Relaxed surfaces of AuRhTe4 (P2/m)

Miller indices refer to the conventional cell with roughly a = 5.3 Å, b = 4.0 Å, c = 7.4 Å, beta = 90.6°. A slab's termination, or an adsorbate's site, needn't be the most stable one. Unless it was free, the lattice is the bulk crystal's, which may come from another functional.

A (100) slab (3 Au, 3 Rh and 12 Te atoms), relaxed in r2SCAN+rVV10:
18
Lattice="4.0336 0 0 0 7.4277 0 0 0 27.892" pbc="T T F"
Te 0 3.253 7.094
Te 2.017 6.091 7.345
Au 0 0.105 8.46
Rh 2.017 3.838 8.752
Te 2.017 1.404 9.689
Te 0 4.67 10.242
Te 0 2.871 12.441
Te 2.017 6.144 12.735
Au 0 0.053 13.946
Rh 2.017 3.767 13.946
Te 2.017 1.39 15.157
Te 0 4.663 15.451
Te 0 2.864 17.65
Te 2.017 6.13 18.203
Rh 2.017 3.696 19.14
Au 0 0.002 19.432
Te 2.017 1.444 20.547
Te 0 4.281 20.798
